Relaxed point defects in AgInW2O8 (P2/c)

Each is one defect in a periodic cell, named by the atoms that it adds and removes. Nearby atoms may have rearranged, and its site needn't be the most stable one. Unless it was free, the lattice is the bulk crystal's, which may come from another functional.

In in place of one O atom (Ag8In9O63W16, charge +2, atomic moments summing to 0.9 μB), loosely relaxed in r2SCAN:
96
Lattice="0.1492 5.8404 -10.0766 -0.1492 5.8404 10.0766 10.2703 5.8404 -0.0025" pbc="T T T"
W 7.698 9.799 -8.849
O 8.832 10.917 -8.161
O 3.908 8.156 -7.933
O 6.533 9.341 -7.318
In 0.767 6.182 -6.368
In 5.303 10.672 -6.292
W 3.024 8.048 -6.198
O 3.997 6.602 -5.62
O 8.928 12.522 -5.623
O 8.492 9.334 -5.369
O 3.868 9.466 -5.257
O 6.465 8.177 -4.8
O 1.862 8.317 -4.638
O 1.564 5.114 -4.47
O 6.383 11.006 -4.481
W 2.703 3.967 -3.753
W 7.646 9.827 -3.774
In 5.156 6.925 -3.743
W 2.597 9.86 -3.64
Ag 10.321 12.882 -3.596
O 8.814 10.929 -3.125
O 3.963 5.147 -3.046
O 3.968 10.993 -3.042
O 8.538 8.212 -2.86
O 8.55 14.096 -2.841
O 3.807 8.204 -2.728
O 6.515 9.368 -2.26
O 1.741 3.488 -2.24
O 1.731 9.375 -2.094
O 6.328 6.566 -1.984
O 6.356 12.407 -1.99
O 1.558 6.623 -1.903
In 5.157 4.75 -1.273
W 7.616 7.729 -1.297
In 5.151 10.611 -1.293
W 7.622 13.589 -1.29
W 2.706 7.723 -1.2
Ag 10.286 10.612 -1.246
Ag 10.237 16.468 -1.217
O 8.756 6.602 -0.625
O 3.933 12.405 -0.565
O 8.778 12.481 -0.616
O 3.957 6.551 -0.498
O 3.742 3.558 -0.293
O 8.547 9.312 -0.331
O 3.82 9.365 -0.252
O 8.505 15.176 -0.312
O 6.459 14.019 0.226
O 1.715 2.375 0.275
O 6.5 8.168 0.25
O 1.771 8.211 0.357
O 6.271 5.127 0.532
O 6.322 10.958 0.5
O 1.486 5.08 0.616
O 1.539 10.957 0.634
W 2.66 3.966 1.243
Ag 10.241 6.978 1.155
W 7.607 9.808 1.206
In 5.122 12.741 1.198
In 5.145 6.939 1.258
W 2.689 9.809 1.25
Ag 10.246 12.782 1.262
O 8.741 10.928 1.898
O 3.895 5.115 2.025
O 3.941 10.973 1.992
O 8.523 8.22 2.201
O 8.421 14.035 2.214
O 3.801 8.181 2.291
O 1.686 3.384 2.8
O 1.79 9.358 2.849
O 6.482 9.352 2.765
O 6.323 6.581 3.044
O 6.214 12.359 3.02
O 1.504 6.639 3.122
Ag 10.131 15.25 3.626
Ag -0.042 4.813 3.753
W 2.683 7.716 3.816
W 7.575 7.775 3.75
In 5.092 10.557 3.767
W 7.423 13.542 3.752
O 8.619 12.479 4.435
O 3.923 6.559 4.537
O 8.453 9.37 4.714
O 3.719 9.373 4.804
O 1.671 8.233 5.327
O 6.411 8.189 5.265
O 6.206 10.995 5.559
O 1.364 5.148 5.68
In 5.058 6.976 6.329
W 7.503 9.838 6.263
Ag 10.136 12.809 6.271
O 8.627 10.962 6.956
O 3.649 8.2 7.288
O 6.349 9.365 7.784
O 1.358 6.608 8.134
W 2.501 7.722 8.814

In in place of one O atom (Ag8In9O63W16, charge +4, atomic moments summing to 0.9 μB), loosely relaxed in r2SCAN:
96
Lattice="0.1492 5.8404 -10.0766 -0.1492 5.8404 10.0766 10.2703 5.8404 -0.0025" pbc="T T T"
W 7.712 9.763 -8.847
O 8.863 10.871 -8.145
O 3.853 8.049 -7.91
O 6.51 9.323 -7.324
Ag 10.361 10.542 -6.335
In 5.24 10.631 -6.318
W 3.138 7.869 -6.232
O 8.992 12.61 -5.771
O 3.996 6.47 -5.524
O 8.499 9.341 -5.373
O 3.795 9.359 -5.312
O 1.716 8.204 -4.816
O 6.423 8.173 -4.793
O 1.596 5.045 -4.512
O 6.321 10.973 -4.51
W 2.727 3.94 -3.77
W 7.594 9.776 -3.804
In 5.211 6.877 -3.682
W 2.571 9.779 -3.645
Ag 10.308 12.566 -3.59
O 8.726 10.901 -3.13
O 4.009 5.101 -3.044
O 3.903 10.907 -3.05
O 8.516 8.185 -2.867
O 3.706 8.133 -2.833
O 8.599 14.032 -2.845
O 6.471 9.302 -2.257
O 1.77 3.445 -2.247
O 1.664 9.316 -2.137
O 6.343 12.377 -1.994
O 6.357 6.51 -1.939
O 1.524 6.583 -1.859
Ag 0.023 4.727 -1.334
In 5.167 4.674 -1.267
W 7.642 7.694 -1.293
In 5.151 10.572 -1.273
W 7.636 13.543 -1.299
W 2.677 7.696 -1.203
Ag 10.263 16.441 -1.153
O 3.953 6.522 -0.553
O 8.813 6.608 -0.619
O 8.768 12.426 -0.61
O 3.95 12.379 -0.541
O 8.6 9.313 -0.36
O 3.706 3.536 -0.289
O 3.804 9.333 -0.269
O 8.512 15.134 -0.308
O 6.457 14.004 0.215
O 1.693 2.329 0.292
O 6.585 8.134 0.313
O 1.776 8.2 0.356
O 6.274 5.094 0.536
O 6.368 10.902 0.529
O 1.441 5.094 0.562
O 1.55 10.953 0.688
Ag 0.005 0.929 1.232
W 2.575 3.959 1.185
In 5.103 6.914 1.175
W 7.704 9.788 1.169
In 5.192 12.677 1.198
Ag 10.228 12.871 1.225
W 2.695 9.787 1.293
O 8.804 10.918 1.895
O 3.839 5.041 2.004
O 3.989 10.941 2.006
O 8.412 14.011 2.212
O 3.849 8.183 2.27
O 8.686 8.262 2.279
O 1.627 3.354 2.776
O 6.582 9.276 2.803
O 1.778 9.34 2.86
O 6.299 6.503 2.98
O 1.569 6.642 3.034
O 6.218 12.354 3.057
W 7.386 7.729 3.739
In -0.006 2.507 3.82
W 2.679 7.738 3.795
In 5.137 10.535 3.78
Ag 10.197 11.132 3.777
W 7.452 13.581 3.763
O 3.939 6.531 4.497
O 8.576 12.506 4.533
O 3.779 9.323 4.801
O 8.575 9.332 4.754
O 6.448 8.112 5.28
O 1.72 8.173 5.337
O 1.328 5.038 5.644
O 6.298 10.915 5.563
In 4.995 6.886 6.335
Ag -0.084 7.031 6.323
W 7.6 9.823 6.327
O 8.699 10.957 7.008
O 3.681 8.157 7.318
O 6.424 9.353 7.793
O 1.382 6.559 8.141
W 2.51 7.685 8.821

In in place of one O atom (Ag8In9O63W16, charge -2, atomic moments summing to 0.9 μB), loosely relaxed in r2SCAN:
96
Lattice="0.1492 5.8404 -10.0766 -0.1492 5.8404 10.0766 10.2703 5.8404 -0.0025" pbc="T T T"
W 7.646 9.809 -8.864
O 8.712 11.033 -8.244
O 3.877 8.248 -7.968
O 6.602 9.342 -7.302
Ag 10.179 10.054 -6.691
In 1.181 6.492 -6.351
In 5.064 10.536 -6.346
W 3.184 8.343 -6.123
O 4.17 6.689 -5.611
O 8.794 12.473 -5.613
O 8.635 9.307 -5.368
O 6.769 8.034 -4.745
O 1.834 8.145 -4.635
O 4.421 8.997 -4.641
O 6.416 10.93 -4.564
O 1.617 5.193 -4.522
W 2.695 3.992 -3.788
In 5.139 7.056 -3.75
W 2.77 9.684 -3.79
W 7.669 9.793 -3.834
Ag 10.28 12.832 -3.659
O 8.823 10.908 -3.15
O 3.975 5.157 -3.091
O 4.006 11.028 -2.955
O 8.625 8.208 -2.802
O 8.539 14.058 -2.828
O 3.793 8.172 -2.544
O 1.728 3.504 -2.293
O 6.542 9.339 -2.295
O 1.668 9.207 -2.17
O 6.346 6.582 -2.01
O 6.355 12.403 -1.978
O 1.454 6.508 -1.849
In 5.09 4.801 -1.311
W 7.645 7.722 -1.297
In 5.122 10.541 -1.292
Ag 10.22 10.53 -1.288
Ag 0.032 10.578 -1.304
W 7.613 13.581 -1.275
W 2.522 7.725 -1.194
O 8.776 6.588 -0.613
O 8.753 12.456 -0.598
O 3.866 6.556 -0.527
O 3.924 12.426 -0.525
O 3.699 3.563 -0.387
O 8.505 9.294 -0.291
O 8.493 15.169 -0.318
O 3.798 9.343 -0.186
O 1.672 2.394 0.236
O 6.467 8.144 0.248
O 6.455 13.998 0.258
O 1.688 8.238 0.411
O 6.223 5.101 0.476
O 6.27 10.937 0.498
O 1.273 5.046 0.622
O 1.522 10.956 0.599
W 2.556 3.992 1.174
In 5.049 6.928 1.207
Ag 10.248 6.941 1.234
In 5.076 12.769 1.242
W 2.672 9.823 1.27
W 7.535 9.779 1.25
Ag 10.204 12.745 1.301
O 3.852 5.183 1.826
O 8.682 10.899 1.915
O 3.913 11.016 2.009
O 8.439 8.202 2.221
O 8.552 14.124 2.209
O 3.753 8.194 2.277
O 6.395 9.392 2.798
O 1.812 3.662 2.909
O 1.768 9.389 2.86
O 6.219 6.572 3.019
O 6.33 12.402 2.969
O 1.452 6.658 3.134
W 7.591 13.527 3.736
W 2.627 7.75 3.807
W 7.468 7.716 3.76
In 5.048 10.701 3.81
Ag -0.014 4.732 3.857
O 8.784 12.412 4.342
O 3.869 6.591 4.529
O 8.406 9.322 4.719
O 3.712 9.395 4.778
O 6.364 8.138 5.322
O 1.632 8.282 5.316
O 6.23 10.972 5.571
O 1.581 5.126 5.679
Ag -0.062 6.858 6.256
In 5.002 6.856 6.333
W 7.475 9.803 6.27
O 8.632 10.918 6.943
O 3.645 8.197 7.258
O 6.34 9.373 7.815
O 1.342 6.638 8.142
W 2.526 7.734 8.795

In in place of one Ag atom (Ag7In9O64W16, charge +2), loosely relaxed in r2SCAN:
96
Lattice="0.1492 5.8404 -10.0766 -0.1492 5.8404 10.0766 10.2703 5.8404 -0.0025" pbc="T T T"
W 7.788 9.837 -8.845
O 8.994 11.017 -8.272
O 3.848 8.169 -7.812
O 6.626 9.417 -7.313
O 1.441 6.74 -7.067
W 2.718 7.735 -6.281
In 5.217 10.595 -6.31
Ag 0.098 4.67 -6.199
O 8.88 12.418 -5.688
O 3.954 6.542 -5.601
O 3.819 9.334 -5.352
O 8.585 9.313 -5.347
O 6.535 8.144 -4.792
O 1.8 8.2 -4.731
O 6.363 10.94 -4.506
O 1.606 5.1 -4.423
In 5.186 6.874 -3.786
W 2.722 9.794 -3.769
W 7.653 9.793 -3.804
Ag 10.32 12.771 -3.755
W 2.725 3.955 -3.748
O 4.013 10.94 -3.065
O 8.786 10.926 -3.135
O 4.007 5.103 -3.009
O 3.837 8.143 -2.779
O 8.574 8.198 -2.841
O 8.559 14.062 -2.834
O 1.761 3.462 -2.207
O 1.79 9.316 -2.225
O 6.558 9.334 -2.221
O 6.42 6.542 -1.973
O 6.33 12.412 -1.979
O 1.55 6.628 -1.892
Ag 10.27 16.356 -1.382
Ag 0.021 4.808 -1.288
W 7.657 7.733 -1.291
In 5.16 10.594 -1.261
W 7.608 13.588 -1.294
In 5.138 4.719 -1.21
W 2.704 7.742 -1.234
O 8.751 12.486 -0.589
O 3.972 6.577 -0.511
O 8.932 6.735 -0.506
O 3.915 12.409 -0.526
O 8.572 9.346 -0.33
O 3.749 9.416 -0.259
O 8.52 15.198 -0.335
O 3.697 3.481 -0.233
O 6.526 8.168 0.24
O 1.729 8.27 0.309
O 6.476 14.078 0.253
O 1.583 2.307 0.355
O 6.329 5.142 0.541
O 6.337 10.984 0.521
O 1.469 5.085 0.591
O 1.381 11.02 0.699
W 7.62 9.826 1.198
In 5.101 12.817 1.235
W 2.606 3.988 1.307
In 10.249 6.89 1.251
In 5.122 6.976 1.269
W 2.583 9.837 1.272
Ag 10.245 12.798 1.254
O 8.761 10.918 1.914
O 3.891 5.144 1.984
O 3.895 10.984 1.961
O 8.642 8.144 2.15
O 8.496 14.11 2.199
O 3.751 8.241 2.253
O 6.529 9.321 2.738
O 1.654 3.51 2.835
O 1.705 9.36 2.839
O 6.309 6.568 3.03
O 6.251 12.419 3.015
O 1.477 6.651 3.09
W 7.592 7.716 3.747
In 5.084 10.559 3.71
W 7.52 13.582 3.739
W 2.621 7.749 3.799
Ag 10.207 10.653 3.797
O 8.67 12.463 4.398
O 3.896 6.572 4.487
O 8.463 9.3 4.711
O 3.727 9.37 4.794
O 6.443 8.116 5.272
O 1.667 8.221 5.339
O 6.214 10.94 5.512
O 1.444 5.089 5.637
In 5.038 6.927 6.293
W 7.496 9.792 6.25
Ag 10.174 12.77 6.259
O 8.616 10.939 6.923
O 3.633 8.119 7.311
O 6.347 9.37 7.786
O 1.344 6.582 8.191
W 2.485 7.718 8.834

In in place of one Ag atom (Ag7In9O64W16, charge +1, atomic moments summing to 0.9 μB), relaxed in r2SCAN:
96
Lattice="0.1492 5.8404 -10.0766 -0.1492 5.8404 10.0766 10.2703 5.8404 -0.0025" pbc="T T T"
W 7.775 9.828 -8.848
O 8.98 10.962 -8.22
O 3.87 8.172 -7.812
O 6.619 9.403 -7.314
O 1.521 6.656 -7.007
W 2.734 7.734 -6.28
In 5.222 10.595 -6.307
Ag 0.098 4.69 -6.214
O 8.872 12.448 -5.679
O 3.996 6.554 -5.587
O 8.594 9.319 -5.35
O 3.839 9.351 -5.322
O 6.546 8.16 -4.796
O 1.802 8.213 -4.734
O 6.375 10.958 -4.514
O 1.6 5.099 -4.432
W 2.729 3.964 -3.756
In 5.188 6.91 -3.785
W 2.717 9.8 -3.767
W 7.657 9.801 -3.805
Ag 10.318 12.773 -3.771
O 8.792 10.931 -3.129
O 4 10.957 -3.059
O 4.005 5.117 -3.027
O 3.828 8.159 -2.776
O 8.573 8.214 -2.836
O 8.563 14.065 -2.835
O 6.534 9.351 -2.252
O 1.775 3.477 -2.214
O 1.78 9.318 -2.222
O 6.379 6.554 -1.985
O 6.338 12.41 -1.987
O 1.543 6.62 -1.91
Ag 10.277 16.37 -1.359
Ag 0.02 4.787 -1.28
W 7.64 7.734 -1.292
In 5.152 10.594 -1.265
W 7.615 13.584 -1.294
In 5.152 4.746 -1.232
W 2.689 7.738 -1.237
O 8.85 6.654 -0.563
O 8.756 12.474 -0.597
O 3.963 6.575 -0.517
O 3.939 12.408 -0.532
O 8.569 9.317 -0.307
O 3.756 9.401 -0.257
O 8.526 15.183 -0.33
O 3.747 3.503 -0.244
O 6.502 8.175 0.239
O 1.665 2.343 0.321
O 1.73 8.241 0.306
O 6.483 14.054 0.251
O 6.332 5.148 0.538
O 6.325 10.978 0.515
O 1.487 5.083 0.587
O 1.396 10.96 0.65
W 7.6 9.818 1.214
In 5.107 12.808 1.239
W 2.626 3.976 1.29
In 10.248 6.916 1.251
In 5.117 6.966 1.264
W 2.601 9.825 1.277
Ag 10.247 12.785 1.252
O 8.738 10.925 1.915
O 3.9 5.137 1.989
O 3.892 10.986 1.968
O 8.561 8.186 2.185
O 8.496 14.086 2.199
O 3.743 8.212 2.253
O 6.479 9.347 2.748
O 1.656 3.476 2.81
O 1.698 9.339 2.833
O 6.286 6.569 3.035
O 6.261 12.417 3.02
O 1.47 6.63 3.101
In 5.073 10.588 3.736
W 7.535 13.581 3.741
W 2.61 7.741 3.799
W 7.559 7.728 3.756
Ag 10.208 10.629 3.783
O 8.68 12.461 4.412
O 3.889 6.569 4.492
O 8.45 9.321 4.717
O 3.72 9.369 4.783
O 6.421 8.146 5.286
O 1.664 8.221 5.34
O 6.219 10.959 5.532
O 1.434 5.091 5.635
In 5.039 6.927 6.291
W 7.498 9.806 6.259
Ag 10.175 12.774 6.273
O 8.626 10.941 6.935
O 3.654 8.144 7.294
O 6.355 9.369 7.797
O 1.349 6.607 8.186
W 2.515 7.727 8.825

In in place of one W atom (Ag8In9O64W15, charge -3), loosely relaxed in r2SCAN:
96
Lattice="0.1492 5.8404 -10.0766 -0.1492 5.8404 10.0766 10.2703 5.8404 -0.0025" pbc="T T T"
W 7.747 9.796 -8.844
O 8.84 10.949 -8.165
O 3.926 8.261 -7.945
O 6.628 9.367 -7.285
O 1.281 6.35 -7.125
In 2.649 7.564 -6.346
In 5.153 10.517 -6.324
Ag 10.326 10.621 -6.239
O 8.741 12.455 -5.599
O 4.156 6.403 -5.481
O 8.68 9.331 -5.352
O 3.863 9.337 -5.233
O 6.636 8.159 -4.778
O 6.416 10.936 -4.561
O 1.722 8.283 -4.51
O 1.633 5.097 -4.405
W 2.764 3.955 -3.762
Ag 0.075 6.906 -3.847
In 5.148 6.981 -3.806
W 2.635 9.731 -3.791
W 7.693 9.806 -3.824
O 8.83 10.93 -3.125
O 4.021 10.955 -3.05
O 4.026 5.094 -3.015
O 8.606 8.226 -2.826
O 8.576 14.015 -2.825
O 3.889 8.216 -2.683
O 1.775 3.458 -2.252
O 6.562 9.385 -2.271
O 1.859 9.38 -2.071
O 6.376 6.585 -2.023
O 6.369 12.39 -2.003
O 1.558 6.65 -1.925
Ag 0.052 4.761 -1.28
In 5.161 4.762 -1.253
W 7.629 7.756 -1.291
Ag 0.026 10.607 -1.254
In 5.093 10.559 -1.288
W 7.625 13.551 -1.281
W 2.688 7.763 -1.207
O 8.794 6.669 -0.575
O 8.773 12.438 -0.586
O 3.987 6.563 -0.539
O 3.959 12.388 -0.545
O 3.788 3.516 -0.332
O 8.513 9.351 -0.308
O 8.548 15.153 -0.311
O 3.842 9.322 -0.151
O 6.479 8.163 0.248
O 6.495 13.988 0.249
O 1.728 2.393 0.255
O 1.771 8.176 0.37
O 1.556 5.096 0.485
O 6.318 5.121 0.518
O 1.521 10.845 0.511
O 6.281 10.961 0.508
Ag 0.008 6.878 1.243
Ag 10.24 6.935 1.211
W 7.558 9.808 1.242
W 2.638 3.948 1.279
In 5.085 6.936 1.253
W 2.642 9.811 1.332
In 5.075 12.794 1.264
O 8.696 10.936 1.916
O 3.924 5.163 1.969
O 3.913 10.993 2.001
O 8.43 8.231 2.213
O 8.537 14.071 2.202
O 3.762 8.167 2.303
O 1.607 3.579 2.719
O 1.696 9.273 2.846
O 6.397 9.402 2.79
O 6.236 6.564 3.039
O 6.349 12.423 3.006
O 1.448 6.588 3.111
W 7.589 13.569 3.744
Ag -0.052 4.715 3.794
W 2.591 7.705 3.807
W 7.488 7.736 3.758
In 5.052 10.632 3.825
O 8.741 12.448 4.422
O 3.874 6.523 4.489
O 8.445 9.308 4.728
O 3.73 9.296 4.795
O 1.654 8.205 5.34
O 6.372 8.159 5.317
O 6.307 10.954 5.597
O 1.437 5.159 5.689
Ag -0.084 6.939 6.315
In 5.006 6.852 6.291
W 7.538 9.783 6.292
O 8.699 10.887 6.983
O 3.693 8.149 7.282
O 6.402 9.364 7.839
O 1.379 6.629 8.162
W 2.55 7.738 8.828

In in place of one W atom (Ag8In9O64W15, charge -2, atomic moments summing to 0.9 μB), loosely relaxed in r2SCAN:
96
Lattice="0.1492 5.8404 -10.0766 -0.1492 5.8404 10.0766 10.2703 5.8404 -0.0025" pbc="T T T"
W 7.754 9.803 -8.842
O 8.868 10.953 -8.173
O 3.91 8.235 -7.951
O 6.636 9.374 -7.289
O 1.169 6.436 -7.093
In 2.685 7.601 -6.32
In 5.167 10.523 -6.316
Ag 10.361 10.662 -6.218
O 8.759 12.426 -5.611
O 4.145 6.387 -5.486
O 8.696 9.339 -5.362
O 3.878 9.337 -5.227
O 6.649 8.161 -4.782
O 6.423 10.935 -4.551
O 1.624 5.088 -4.463
O 1.733 8.273 -4.514
W 2.756 3.959 -3.766
Ag 0.073 6.938 -3.806
In 5.156 6.977 -3.816
W 2.642 9.732 -3.785
W 7.706 9.806 -3.827
O 8.848 10.932 -3.142
O 4.021 10.954 -3.052
O 4.007 5.096 -3.012
O 8.61 8.226 -2.826
O 8.568 14.019 -2.82
O 3.897 8.208 -2.679
O 1.767 3.462 -2.261
O 6.579 9.385 -2.266
O 1.859 9.371 -2.075
O 6.385 6.582 -2.025
O 6.361 12.391 -1.997
O 1.571 6.636 -1.924
Ag 0.045 4.763 -1.274
W 7.631 7.753 -1.296
Ag 0.029 10.586 -1.262
In 5.1 10.553 -1.294
W 7.616 13.553 -1.278
In 5.152 4.759 -1.249
W 2.693 7.756 -1.208
O 8.813 6.688 -0.565
O 3.95 12.386 -0.553
O 8.766 12.442 -0.586
O 3.987 6.559 -0.525
O 3.766 3.508 -0.328
O 8.519 9.35 -0.302
O 8.542 15.161 -0.312
O 3.838 9.327 -0.154
O 6.481 8.16 0.242
O 1.709 2.374 0.258
O 6.494 13.999 0.257
O 1.762 8.185 0.364
O 1.547 5.089 0.497
O 6.325 5.122 0.521
O 1.513 10.88 0.547
O 6.277 10.957 0.51
Ag 0.001 1.12 1.204
Ag 0.001 6.874 1.242
W 7.555 9.808 1.237
W 2.639 3.949 1.279
In 5.088 6.942 1.262
W 2.635 9.801 1.321
In 5.078 12.789 1.255
O 8.694 10.928 1.919
O 3.92 5.152 1.978
O 3.891 10.992 2.006
O 8.444 8.208 2.209
O 8.543 14.077 2.199
O 3.746 8.174 2.301
O 1.596 3.542 2.709
O 6.407 9.384 2.786
O 1.689 9.312 2.859
O 6.242 6.563 3.042
O 6.348 12.42 3.002
O 1.446 6.601 3.106
W 7.591 13.565 3.736
Ag -0.047 4.715 3.792
W 2.592 7.704 3.814
W 7.507 7.724 3.76
In 5.058 10.618 3.817
O 8.744 12.447 4.412
O 3.868 6.524 4.492
O 8.449 9.294 4.729
O 3.731 9.292 4.804
O 6.383 8.146 5.312
O 1.646 8.207 5.338
O 6.3 10.951 5.591
O 1.443 5.151 5.684
Ag -0.089 6.926 6.306
In 5.009 6.857 6.293
W 7.532 9.78 6.29
O 8.691 10.885 6.979
O 3.675 8.147 7.274
O 6.389 9.365 7.835
O 1.369 6.62 8.161
W 2.541 7.729 8.82
